Relaxed structures from a DFT study of a regular In-O bond near the interface of amorphous HfO2 on amorphous In2O3

They can include metastable forms and reference structures, such as a clean host or a free molecule. Learned potentials proposed many of the starting structures, and made any amorphous part.

A reaction's end (H2Hf40In52O158), relaxed in r2SCAN:
252
Lattice="11 0 0 0 11 0 0 0 26.2338" pbc="T T T"
O 10.882 9.506 0.006
Hf 7.724 8.149 0.196
Hf 5.579 5.492 0.294
O 9.528 7.171 0.275
O 5.842 9.493 0.256
O 10.956 4.588 0.405
In 1.8 5.683 0.522
O 3.885 6.452 0.526
O 1.045 0.847 0.584
In 9.823 0.242 0.656
O 7.712 0.901 0.761
O 2.689 3.685 0.999
O 2.775 9.676 1.129
In 5.702 0.368 1.388
In 0.726 2.92 1.413
In 4.317 8.305 1.367
O 3.753 1.288 1.598
O 6.481 7.21 1.607
O 8.669 9.383 1.633
O 9.875 2.007 1.921
In 10.732 8.333 1.874
In 7.891 2.885 2.027
O 5.572 4.625 2.083
O 1.49 7.203 2.052
In 2.096 0.159 2.456
O 6.073 2.036 2.648
In 4.18 3.091 2.678
O 0.939 4.711 2.899
O 0.202 10.157 3.064
O 8.166 4.712 3.162
O 5.601 10.182 3.205
O 1.311 1.948 3.305
In 7.49 9.25 3.288
In 6.292 6.058 3.446
O 4.293 7.461 3.367
In 10.114 5.371 3.592
In 2.357 6.43 3.741
O 9.967 7.467 3.684
In 10.244 1.482 3.966
O 8.212 2.016 4.081
O 3.475 4.537 4.135
O 7.089 7.662 4.456
O 2.679 10.569 4.493
In 6.313 0.964 4.581
O 4.314 2.032 4.64
In 1.566 3.594 4.637
In 4.244 9.05 4.812
O 10.382 3.471 4.889
O 7.913 10.462 4.916
In 0.795 9.605 5.043
O 2.243 8.045 5.204
In 8.112 3.758 5.289
O 6.304 5.102 5.391
O 1.263 5.6 5.513
In 8.877 7.587 5.569
O 10.712 0.485 5.708
O 9.181 5.565 5.685
In 4.739 3.734 5.821
In 3.216 0.874 6.129
O 5.111 10.692 6.088
O 6.661 2.475 6.196
O 1.841 2.552 6.41
O 10.335 8.881 6.442
O 4.592 7.929 6.621
In 8.996 10.574 6.66
In 10.757 4.849 6.864
In 2.608 6.723 6.907
O 4.11 5.208 7.212
In 5.954 6.346 7.218
O 7.566 7.931 7.159
O 4.201 2.355 7.481
In 0.356 1.607 7.567
O 1.887 10.857 7.56
O 9.843 3.139 7.707
In 5.754 9.374 7.811
In 6.051 1.481 7.913
O 1.506 4.994 8.102
O 7.421 10.845 8.05
O 10.136 0.114 8.406
O 1.532 7.679 8.382
O 9.819 5.971 8.534
In 2.946 3.623 8.585
O 7.192 5.174 8.619
In 0.385 9.361 8.559
O 4.745 10.938 8.92
In 8.177 7.234 9.083
O 5.936 7.694 9.079
O 1.569 2.077 9.369
In 9.097 4.002 9.492
In 2.732 0.254 9.55
In 0.653 6.171 9.583
O 9.569 8.823 9.615
O 6.446 2.343 9.741
In 8.664 10.852 9.992
O 4.018 4.418 10.127
In 6.057 4.401 10.218
O 1.397 9.914 10.391
O 9.377 1.903 10.616
O 10.871 4.493 10.582
In 5.636 0.705 10.847
O 6.756 9.954 10.787
In 0.391 2.531 11.191
O 7.917 7.324 11.187
O 3.614 7.467 11.182
In 5.68 8.006 11.154
O 7.937 4.311 11.297
O 3.664 0.797 11.364
O 0.456 7.166 11.358
O 5.766 5.881 11.74
In 9.705 8.281 11.771
O 2.184 3.521 11.888
In 2.016 8.559 11.886
In 3.708 5.43 12.028
O 9.085 10.297 12.022
O 6.774 1.16 12.496
In 8.315 2.588 12.45
H 2.003 5.875 12.604
H 1.861 3.812 12.791
In 7.647 5.903 12.771
O 0.915 1.328 12.915
In 3.289 2.064 12.94
In 0.134 5.501 12.898
O 10.281 3.597 12.978
O 4.605 3.666 13.142
O 5.854 8.665 13.188
In 7.224 10.243 13.231
O 0.226 8.963 13.302
O 9.492 6.798 13.381
In 10.389 10.858 13.546
O 3.134 9.022 13.588
O 9.243 1.531 14.068
O 7.254 3.483 14.198
O 1.558 3.944 14.309
O 4.08 6.067 14.253
O 3.685 0.971 14.621
Hf 0.154 2.581 14.642
O 6.756 6.012 14.634
O 8.804 9.387 14.633
Hf 5.43 4.314 14.843
O 0.696 6.374 14.843
Hf 4.558 8.092 14.754
In 2.241 10.425 14.815
O 6.886 0.335 15.172
Hf 10.474 7.977 15.15
O 0.488 0.476 15.302
Hf 2.429 5.507 15.523
Hf 7.953 2.191 15.645
O 9.706 3.574 15.707
O 1.212 8.822 15.735
O 6.25 8.451 15.838
O 3.601 3.857 15.956
O 3.869 9.75 16.108
Hf 4.944 0.61 16.226
O 5.912 2.598 16.286
O 9.204 6.513 16.283
O 3.353 7.193 16.35
Hf 7.154 6.822 16.501
Hf 8.076 10.046 16.497
O 9.132 0.793 16.639
O 0.922 2.45 16.652
O 5.709 5.359 16.77
O 10.015 9.279 16.892
Hf 9.415 4.719 17.296
Hf 0.108 0.771 17.441
O 1.776 5.071 17.392
Hf 2.286 8.528 17.396
O 8.051 3.223 17.511
O 6.263 10.712 17.511
O 3.658 1.158 17.646
Hf 2.593 3.135 17.655
O 7.824 8.357 17.817
O 1.5 10.396 17.933
Hf 6.259 3.974 18.039
O 0.679 7.483 18.151
O 7.673 5.601 18.289
O 4.421 3.414 18.588
O 10.63 4.458 18.806
Hf 9.929 8.609 18.823
O 8.502 10.365 18.844
O 1.5 1.666 18.997
O 10.071 1.58 19.069
Hf 6.587 9.666 19.149
O 3.183 9.033 19.224
Hf 2.928 0.151 19.386
Hf 1.227 5.825 19.373
O 5.841 7.832 19.403
O 3.175 6.243 19.603
O 2.14 3.89 19.659
O 9.092 7.169 19.921
O 4.97 10.723 19.923
Hf 0.245 2.93 20.15
O 6.146 4.461 20.117
Hf 7.164 6.393 20.219
O 10.517 9.892 20.264
Hf 8.951 0.596 20.442
Hf 4.092 3.673 20.541
Hf 4.039 7.66 20.526
O 7.213 1.794 20.609
O 0.541 7.406 20.669
O 3.675 1.703 20.81
O 7.189 10.243 21.079
O 0.296 4.905 21.209
O 1.945 10.744 21.235
O 8.436 5.132 21.321
O 9.586 2.489 21.373
Hf 5.622 0.778 21.537
O 5.494 6.631 21.533
Hf 0.863 9.09 21.731
Hf 7.462 3.481 21.846
Hf 9.924 6.52 21.842
O 1.095 2.458 22.014
O 3.203 4.726 22.011
O 7.812 7.603 21.99
O 2.812 8.053 22.072
O 5.381 2.849 22.173
O 9.34 0.115 22.391
O 10.03 8.516 22.645
O 4.273 10.92 22.743
Hf 2.479 1.053 22.83
Hf 8.06 9.55 22.886
Hf 1.329 4.437 23.034
O 6.48 4.767 23.233
O 0.659 6.451 23.236
Hf 10.243 1.775 23.303
Hf 6.513 6.791 23.374
O 6.803 0.315 23.544
O 8.226 2.783 23.542
Hf 4.46 4.385 23.624
O 6.178 8.821 23.659
O 0.824 0.589 23.848
O 2.996 2.818 23.827
O 1.177 9.034 23.821
O 9.212 6.281 23.896
O 10.768 3.643 24.023
O 4.591 6.417 24.011
Hf 2.649 7.306 24.019
O 2.502 5.225 24.535
Hf 5.045 10.303 24.542
Hf 10.488 7.867 24.682
O 8.603 9.017 24.798
O 3.147 0.42 24.877
O 3.544 8.903 24.94
O 9.364 1.118 25.045
Hf 7.434 1.757 25.104
In 9.384 4.729 25.299
O 6.927 6.549 25.415
O 4.969 3.87 25.525
O 5.479 1.137 25.586
O 1.292 7.392 25.613
Hf 1.784 10.084 25.555
In 3.523 2.242 25.878
O 7.818 3.616 26.198

A reaction's end (H2Hf40In52O158), relaxed in HSE06:
252
Lattice="11 0 0 0 11 0 0 0 26.2338" pbc="T T T"
O 10.873 9.498 0.033
Hf 7.716 8.121 0.248
O 9.515 7.168 0.301
O 5.786 9.463 0.292
O 10.991 4.544 0.412
Hf 5.551 5.523 0.354
O 3.853 6.467 0.54
In 9.829 0.235 0.631
O 1.05 0.855 0.57
In 1.778 5.687 0.611
O 7.737 0.845 0.736
O 2.715 3.676 0.997
O 2.742 9.713 1.104
In 5.734 0.354 1.399
In 0.764 2.899 1.419
In 4.233 8.319 1.389
O 3.789 1.29 1.608
O 6.501 7.139 1.632
O 8.648 9.332 1.699
O 9.907 1.96 1.905
In 10.723 8.337 1.92
In 7.953 2.862 2.039
O 5.575 4.628 2.124
O 1.499 7.247 2.087
In 2.114 0.169 2.453
O 6.124 2.037 2.619
In 4.205 3.089 2.697
O 1.021 4.764 2.894
O 8.305 4.73 2.971
O 0.222 10.171 3.089
O 5.661 10.229 3.248
O 1.365 1.964 3.291
In 6.595 5.916 3.434
O 4.197 7.607 3.368
In 7.487 9.225 3.368
In 10.172 5.331 3.617
O 10.056 7.433 3.746
In 2.361 6.474 3.798
In 10.293 1.451 3.931
O 8.262 2.033 4.099
O 3.496 4.535 4.168
O 7.207 7.575 4.466
O 2.687 10.586 4.5
In 6.357 0.984 4.558
O 4.374 2.044 4.638
In 1.585 3.627 4.655
O 10.447 3.431 4.76
In 4.227 9.082 4.858
O 7.914 10.467 4.955
In 0.815 9.615 5.056
O 2.245 8.063 5.304
O 6.438 5.023 5.404
In 8.335 3.575 5.55
O 1.288 5.599 5.572
In 8.983 7.513 5.633
O 10.714 0.478 5.692
O 9.253 5.485 5.677
In 4.811 3.755 5.799
In 3.225 0.906 6.108
O 5.111 10.721 6.14
O 6.707 2.406 6.209
O 1.838 2.562 6.418
O 10.373 8.896 6.458
O 4.659 7.946 6.623
In 9.013 10.548 6.671
In 10.781 4.956 7.029
In 2.63 6.74 6.995
In 6.039 6.352 7.136
O 4.195 5.235 7.212
O 7.618 7.862 7.172
O 4.232 2.371 7.441
O 9.661 3.117 7.425
In 0.357 1.582 7.526
O 1.915 10.916 7.56
In 6.018 1.367 7.834
In 5.76 9.338 7.856
O 1.588 5.027 8.143
O 7.429 10.768 8.071
O 10.094 6.439 8.338
O 10.158 0.095 8.388
In 2.978 3.611 8.527
O 7.296 5.143 8.594
O 1.687 7.686 8.561
In 0.375 9.256 8.578
O 4.74 10.947 8.947
In 8.285 7.163 9.082
O 5.974 7.655 9.09
O 1.543 2.157 9.349
In 8.73 3.483 9.345
In 2.701 0.34 9.533
O 6.636 2.374 9.564
In 0.713 6.045 9.738
O 9.57 8.865 9.692
O 10.494 4.311 9.968
In 8.668 10.797 10.012
O 4.07 4.175 10.158
In 6.061 4.461 10.157
O 1.406 9.979 10.365
O 9.318 1.793 10.615
In 5.643 0.793 10.782
O 6.689 9.982 10.821
In 0.407 2.881 11.111
In 5.69 7.971 11.142
O 7.942 7.281 11.176
O 3.679 1.061 11.259
O 7.84 4.24 11.297
O 3.594 7.423 11.264
O 0.458 7.188 11.426
O 1.665 4.798 11.531
O 5.749 5.871 11.71
In 9.696 8.264 11.816
In 2.019 8.643 11.796
In 3.675 5.387 11.919
O 9.011 10.265 12.091
In 8.296 2.564 12.416
O 6.721 1.19 12.464
In 7.678 5.847 12.732
O 1.124 1.744 12.765
In 3.177 2.133 12.949
O 10.23 3.681 12.855
In 0.23 5.513 13
O 4.421 3.711 13.11
H 2.335 6.921 13.197
O 5.831 8.642 13.161
In 7.113 10.257 13.164
O 0.182 8.996 13.332
O 9.509 6.769 13.401
O 3.156 9.18 13.483
H 1.805 7.193 13.653
In 10.184 10.766 13.724
O 9.28 1.593 14.016
O 7.18 3.438 14.161
O 4.067 6.072 14.23
O 1.52 4.105 14.267
Hf 0.173 2.672 14.539
O 3.685 1.014 14.602
O 6.78 5.965 14.595
Hf 4.509 8.133 14.706
O 8.748 9.363 14.661
Hf 5.397 4.332 14.802
In 2.241 10.458 14.781
O 0.644 6.378 14.97
O 6.889 0.344 15.143
O 0.518 0.569 15.133
Hf 10.434 7.972 15.189
Hf 7.945 2.215 15.612
Hf 2.441 5.504 15.563
O 9.689 3.607 15.653
O 1.183 8.88 15.705
O 6.176 8.418 15.794
O 3.586 3.851 15.934
O 3.845 9.776 16.065
Hf 4.928 0.636 16.203
O 5.906 2.599 16.28
O 9.16 6.523 16.291
O 3.31 7.243 16.302
Hf 7.111 6.82 16.466
Hf 8.048 10.064 16.508
O 9.154 0.794 16.569
O 0.933 2.474 16.575
O 5.683 5.338 16.713
O 9.986 9.267 16.893
Hf 9.392 4.728 17.269
Hf 0.107 0.832 17.401
O 1.807 5.074 17.419
Hf 2.248 8.566 17.371
O 8.04 3.229 17.472
O 6.241 10.715 17.489
O 3.656 1.162 17.641
Hf 2.586 3.132 17.663
O 7.764 8.369 17.774
O 1.473 10.438 17.897
Hf 6.242 3.976 18.011
O 0.663 7.497 18.132
O 7.627 5.601 18.262
O 4.408 3.429 18.579
O 10.625 4.46 18.764
Hf 9.916 8.61 18.837
O 8.484 10.366 18.814
O 1.496 1.699 18.948
O 10.08 1.567 19.038
Hf 6.566 9.665 19.135
O 3.16 9.062 19.186
Hf 2.917 0.159 19.385
Hf 1.214 5.835 19.372
O 5.82 7.839 19.399
O 3.137 6.297 19.604
O 2.137 3.898 19.659
O 9.024 7.201 19.917
O 4.959 10.702 19.938
Hf 0.237 2.942 20.137
O 6.129 4.454 20.103
Hf 7.127 6.39 20.233
O 10.489 9.899 20.266
Hf 8.954 0.58 20.433
Hf 4.094 3.653 20.544
Hf 4.013 7.701 20.525
O 7.212 1.782 20.617
O 0.469 7.428 20.642
O 3.664 1.687 20.801
O 7.2 10.224 21.062
O 0.277 4.904 21.178
O 1.921 10.742 21.221
O 9.601 2.453 21.345
O 8.424 5.122 21.299
O 5.46 6.663 21.519
Hf 5.638 0.755 21.554
Hf 0.835 9.089 21.75
Hf 7.433 3.482 21.845
Hf 9.893 6.522 21.85
O 1.099 2.463 21.995
O 3.202 4.704 21.993
O 7.795 7.564 22.031
O 2.761 8.075 22.057
O 5.374 2.831 22.16
O 9.328 0.099 22.383
O 10.002 8.502 22.657
O 4.259 10.922 22.746
Hf 2.489 1.067 22.817
Hf 8.043 9.54 22.899
Hf 1.323 4.439 23.013
O 6.441 4.784 23.195
O 0.674 6.453 23.177
Hf 10.241 1.763 23.282
Hf 6.444 6.807 23.391
O 6.783 0.304 23.52
O 8.216 2.754 23.512
Hf 4.426 4.396 23.641
O 6.145 8.836 23.64
O 0.834 0.579 23.823
O 3.007 2.813 23.828
O 1.128 9.017 23.848
O 9.264 6.242 23.931
O 10.768 3.627 24
O 4.536 6.437 23.986
Hf 2.592 7.299 24.024
O 2.495 5.213 24.498
Hf 5.017 10.296 24.555
Hf 10.458 7.854 24.711
O 8.565 8.985 24.813
O 3.152 0.448 24.879
O 3.489 8.925 24.924
O 9.374 1.095 25.016
Hf 7.451 1.743 25.105
In 9.428 4.689 25.317
O 6.874 6.559 25.417
O 4.987 3.897 25.532
Hf 1.759 10.134 25.541
O 5.499 1.12 25.593
O 1.244 7.309 25.611
In 3.567 2.25 25.891
O 7.887 3.548 26.183

A reaction's end (H2Hf40In52O158), relaxed in HSE06:
252
Lattice="11 0 0 0 11 0 0 0 26.2338" pbc="T T T"
O 10.875 9.502 0.02
Hf 7.724 8.132 0.223
Hf 5.554 5.518 0.303
O 9.521 7.182 0.309
O 5.799 9.489 0.283
O 10.964 4.548 0.388
In 1.785 5.656 0.521
O 3.857 6.463 0.519
O 1.022 0.851 0.596
In 9.816 0.234 0.668
O 7.709 0.882 0.766
O 2.676 3.671 1.003
O 2.743 9.689 1.129
In 5.694 0.375 1.397
In 0.714 2.905 1.431
In 4.263 8.312 1.351
O 3.747 1.295 1.611
O 6.46 7.173 1.582
O 8.65 9.378 1.657
In 10.741 8.313 1.881
O 9.865 1.98 1.951
In 7.898 2.878 2.029
O 5.544 4.647 2.092
O 1.484 7.159 2.053
In 2.077 0.163 2.459
O 6.074 2.051 2.636
In 4.181 3.103 2.677
O 0.9 4.679 2.902
O 0.232 10.101 3.06
O 8.167 4.715 3.159
O 5.616 10.232 3.23
O 1.285 1.939 3.319
In 7.493 9.317 3.318
In 6.3 6.081 3.429
O 4.277 7.517 3.357
In 10.109 5.364 3.611
In 2.355 6.441 3.747
O 10.003 7.44 3.696
In 10.224 1.532 4.008
O 8.197 2.057 4.093
O 3.445 4.552 4.126
O 7.143 7.673 4.406
O 2.669 10.579 4.506
In 6.299 1.004 4.585
O 4.312 2.077 4.64
In 1.556 3.6 4.634
In 4.227 9.079 4.816
O 10.372 3.487 4.923
O 7.904 10.516 4.934
In 0.789 9.606 5.035
O 2.239 8.043 5.208
In 8.065 3.804 5.266
O 6.274 5.141 5.371
O 1.251 5.597 5.519
In 8.891 7.577 5.559
O 10.7 0.485 5.705
O 9.172 5.56 5.71
In 4.717 3.776 5.819
In 3.213 0.901 6.123
O 5.097 10.739 6.083
O 6.639 2.523 6.191
O 1.822 2.538 6.388
O 10.327 8.891 6.416
O 4.609 7.984 6.612
In 9.001 10.571 6.664
In 10.751 4.829 6.873
In 2.583 6.728 6.9
O 7.584 7.927 7.145
O 4.101 5.261 7.194
In 5.94 6.392 7.215
O 4.189 2.404 7.473
In 0.373 1.595 7.581
O 1.895 10.879 7.574
O 9.893 3.133 7.766
In 5.762 9.415 7.803
In 6.04 1.51 7.892
O 7.422 10.878 8.028
O 1.505 4.992 8.11
O 10.143 0.103 8.407
O 1.498 7.67 8.363
In 2.943 3.637 8.61
O 7.157 5.225 8.601
O 9.81 5.935 8.568
In 0.403 9.372 8.573
O 4.752 10.973 8.899
In 8.178 7.234 9.067
O 5.946 7.749 9.066
O 1.587 2.079 9.381
In 9.149 3.988 9.535
In 2.753 0.268 9.551
In 0.646 6.169 9.585
O 9.588 8.815 9.61
O 6.433 2.363 9.716
In 8.679 10.838 9.992
O 4.03 4.426 10.132
In 6.071 4.417 10.19
O 1.448 9.905 10.377
O 9.396 1.897 10.635
O 10.916 4.491 10.612
O 6.777 9.974 10.739
In 5.672 0.715 10.816
In 5.699 8.021 11.139
In 0.411 2.522 11.211
O 7.931 7.332 11.169
O 3.642 7.48 11.203
O 3.712 0.803 11.349
O 7.944 4.302 11.284
O 0.477 7.172 11.353
O 5.789 5.892 11.711
In 9.719 8.272 11.764
O 2.207 3.466 11.923
In 2.029 8.556 11.878
In 3.739 5.444 12.023
O 9.083 10.275 12.023
O 6.795 1.15 12.475
In 8.323 2.587 12.459
H 2.017 5.84 12.559
In 7.657 5.913 12.743
H 1.89 3.782 12.815
O 0.882 1.311 12.916
In 3.376 2.058 12.924
In 0.148 5.489 12.904
O 10.276 3.596 12.982
O 4.628 3.688 13.129
O 5.847 8.702 13.161
In 7.232 10.251 13.236
O 0.213 8.966 13.299
O 9.503 6.781 13.354
In 10.384 10.855 13.541
O 3.116 9.05 13.577
O 9.242 1.522 14.072
O 7.252 3.45 14.2
O 4.089 6.079 14.244
O 1.534 3.969 14.31
O 3.688 0.979 14.616
Hf 0.155 2.575 14.63
O 6.786 5.984 14.611
O 8.801 9.382 14.635
Hf 4.543 8.108 14.736
Hf 5.449 4.316 14.839
O 0.712 6.396 14.82
In 2.24 10.439 14.815
Hf 10.479 7.982 15.138
O 6.89 0.33 15.173
O 0.489 0.474 15.3
Hf 2.435 5.511 15.511
Hf 7.96 2.181 15.651
O 9.704 3.551 15.718
O 1.206 8.84 15.734
O 6.237 8.425 15.809
O 3.608 3.867 15.945
O 3.867 9.761 16.091
Hf 4.948 0.608 16.228
O 5.917 2.594 16.291
O 9.204 6.494 16.277
O 3.34 7.213 16.325
Hf 7.159 6.816 16.483
Hf 8.083 10.04 16.498
O 9.138 0.78 16.647
O 0.936 2.449 16.639
O 5.723 5.353 16.75
O 10.002 9.245 16.896
Hf 9.409 4.708 17.295
Hf 0.118 0.782 17.438
O 1.786 5.073 17.384
Hf 2.276 8.534 17.391
O 8.045 3.22 17.514
O 6.265 10.701 17.505
O 3.661 1.153 17.645
Hf 2.599 3.141 17.646
O 7.801 8.352 17.803
O 1.492 10.397 17.943
Hf 6.258 3.974 18.032
O 0.681 7.483 18.152
O 7.664 5.598 18.285
O 4.422 3.413 18.588
O 10.636 4.451 18.795
Hf 9.926 8.599 18.835
O 8.503 10.345 18.851
O 1.509 1.673 18.985
O 10.084 1.563 19.076
Hf 6.586 9.66 19.147
O 3.193 9.04 19.208
Hf 2.929 0.152 19.389
Hf 1.225 5.822 19.365
O 5.842 7.833 19.423
O 3.159 6.265 19.601
O 2.146 3.892 19.651
O 9.063 7.178 19.932
O 4.977 10.718 19.931
Hf 0.251 2.925 20.148
O 6.144 4.45 20.115
Hf 7.154 6.384 20.231
O 10.511 9.884 20.275
Hf 8.961 0.578 20.451
Hf 4.095 3.657 20.541
Hf 4.029 7.671 20.527
O 7.222 1.782 20.636
O 0.508 7.405 20.659
O 3.678 1.69 20.814
O 7.194 10.232 21.083
O 0.293 4.894 21.199
O 1.943 10.731 21.238
O 8.432 5.121 21.323
O 9.604 2.457 21.378
Hf 5.633 0.764 21.545
O 5.476 6.631 21.53
Hf 0.852 9.079 21.742
Hf 7.451 3.477 21.859
Hf 9.918 6.512 21.85
O 1.107 2.451 22.009
O 3.205 4.705 22.006
O 7.803 7.575 22.023
O 2.792 8.057 22.069
O 5.381 2.84 22.171
O 9.336 0.094 22.401
O 10.019 8.496 22.657
Hf 2.488 1.053 22.825
O 4.274 10.927 22.756
Hf 8.049 9.536 22.899
Hf 1.331 4.428 23.019
O 6.462 4.77 23.226
O 0.683 6.448 23.201
Hf 10.245 1.753 23.305
Hf 6.465 6.798 23.38
O 8.226 2.769 23.547
O 6.798 0.301 23.556
Hf 4.445 4.377 23.632
O 6.156 8.826 23.655
O 0.836 0.576 23.844
O 3.003 2.808 23.833
O 1.152 9.018 23.839
O 9.266 6.246 23.927
O 10.777 3.619 24.006
O 4.56 6.413 24.012
Hf 2.616 7.298 24.023
O 2.494 5.21 24.522
Hf 5.028 10.299 24.558
Hf 10.472 7.854 24.698
O 8.582 8.986 24.807
O 3.147 0.433 24.89
O 3.508 8.914 24.94
O 9.369 1.1 25.051
Hf 7.441 1.736 25.114
In 9.404 4.671 25.284
O 6.909 6.553 25.406
O 4.966 3.878 25.534
Hf 1.762 10.11 25.548
O 5.481 1.131 25.598
O 1.261 7.342 25.611
In 3.533 2.247 25.888
O 7.853 3.58 26.204
